Relaxed crystal structures

Hf6Co8Be15 (Fm-3m), relaxed in r2SCAN:
{"group": "Fm-3m", "cell": {"a": 10.916}, "sites": [["Hf", "24e", 0.288, 0, 0], ["Co", "32f", 0.1248, 0.1248, 0.1248], ["Be", "4a", 0, 0, 0], ["Be", "24d", 0, 0.25, 0.25], ["Be", "32f", 0.3218, 0.3218, 0.3218]]}

Zr6Co22Al (Fm-3m), relaxed in r2SCAN:
{"group": "Fm-3m", "cell": {"a": 11.518}, "sites": [["Zr", "24e", 0.2861, 0, 0], ["Co", "32f", 0.1242, 0.1242, 0.1242], ["Al", "4a", 0, 0, 0], ["Co", "24d", 0, 0.25, 0.25], ["Co", "32f", 0.326, 0.326, 0.326]]}

Zr6Fe8Co14Al (Fm-3m), relaxed in r2SCAN:
{"group": "Fm-3m", "cell": {"a": 11.635}, "sites": [["Zr", "24e", 0.2958, 0, 0], ["Fe", "32f", 0.1258, 0.1258, 0.1258], ["Al", "4a", 0, 0, 0], ["Co", "24d", 0, 0.25, 0.25], ["Co", "32f", 0.3261, 0.3261, 0.3261]]}

Y6Fe14Co8Al (Fm-3m), relaxed in r2SCAN:
{"group": "Fm-3m", "cell": {"a": 12.079}, "sites": [["Y", "24e", 0.2827, 0, 0], ["Co", "32f", 0.1287, 0.1287, 0.1287], ["Al", "4a", 0, 0, 0], ["Fe", "24d", 0, 0.25, 0.25], ["Fe", "32f", 0.3249, 0.3249, 0.3249]]}

Zr6Fe6Co16Al (Fm-3m), relaxed in r2SCAN:
{"group": "Fm-3m", "cell": {"a": 11.573}, "sites": [["Zr", "24e", 0.2866, 0, 0], ["Co", "32f", 0.124, 0.124, 0.124], ["Al", "4a", 0, 0, 0], ["Fe", "24d", 0, 0.25, 0.25], ["Co", "32f", 0.3257, 0.3257, 0.3257]]}

Zr6TiFe14Co8 (Fm-3m), relaxed in r2SCAN:
{"group": "Fm-3m", "cell": {"a": 11.683}, "sites": [["Zr", "24e", 0.294, 0, 0], ["Fe", "32f", 0.1238, 0.1238, 0.1238], ["Ti", "4a", 0, 0, 0], ["Fe", "24d", 0, 0.25, 0.25], ["Co", "32f", 0.3258, 0.3258, 0.3258]]}

Sc6Fe14Co8Al (Fm-3m), relaxed in r2SCAN:
{"group": "Fm-3m", "cell": {"a": 11.702}, "sites": [["Sc", "24e", 0.2985, 0, 0], ["Fe", "32f", 0.1251, 0.1251, 0.1251], ["Al", "4a", 0, 0, 0], ["Fe", "24d", 0, 0.25, 0.25], ["Co", "32f", 0.3258, 0.3258, 0.3258]]}

Zr6Fe14Co8Zn (Fm-3m), relaxed in r2SCAN:
{"group": "Fm-3m", "cell": {"a": 11.686}, "sites": [["Zr", "24e", 0.2965, 0, 0], ["Fe", "32f", 0.1236, 0.1236, 0.1236], ["Zn", "4a", 0, 0, 0], ["Fe", "24d", 0, 0.25, 0.25], ["Co", "32f", 0.3255, 0.3255, 0.3255]]}

Zr6Fe14Co8Zn (F-43m), relaxed in r2SCAN:
{"group": "F-43m", "cell": {"a": 11.695}, "sites": [["Zr", "24f", 0.2948, 0, 0], ["Fe", "16e", 0.1235, 0.1235, 0.1235], ["Co", "16e", 0.8743, 0.8743, 0.8743], ["Zn", "4a", 0, 0, 0], ["Fe", "24g", 0.0022, 0.25, 0.25], ["Co", "16e", 0.3255, 0.3255, 0.3255], ["Fe", "16e", 0.6727, 0.6727, 0.6727]]}

Zr6Fe14Co8Zn (R3m), relaxed in r2SCAN:
{"group": "R3m", "cell": {"a": 8.273, "c": 20.192}, "sites": [["Zr", "9b", 0.1952, 0.8048, 0.0988], ["Zr", "9b", 0.8028, 0.1972, 0.8996], ["Fe", "3a", 0, 0, 0.1208], ["Fe", "3a", 0, 0, 0.8764], ["Fe", "9b", 0.8394, 0.1606, 0.0394], ["Fe", "9b", 0.1604, 0.8396, 0.9576], ["Fe", "9b", 0.8329, 0.1671, 0.1654], ["Fe", "9b", 0.1716, 0.8284, 0.3313], ["Co", "3a", 0, 0, -0.0012], ["Zn", "3a", 0, 0, 0.3295], ["Co", "3a", 0, 0, 0.6727], ["Co", "9b", 0.5662, 0.4338, 0.1069], ["Co", "9b", 0.4331, 0.5669, 0.8913]]}
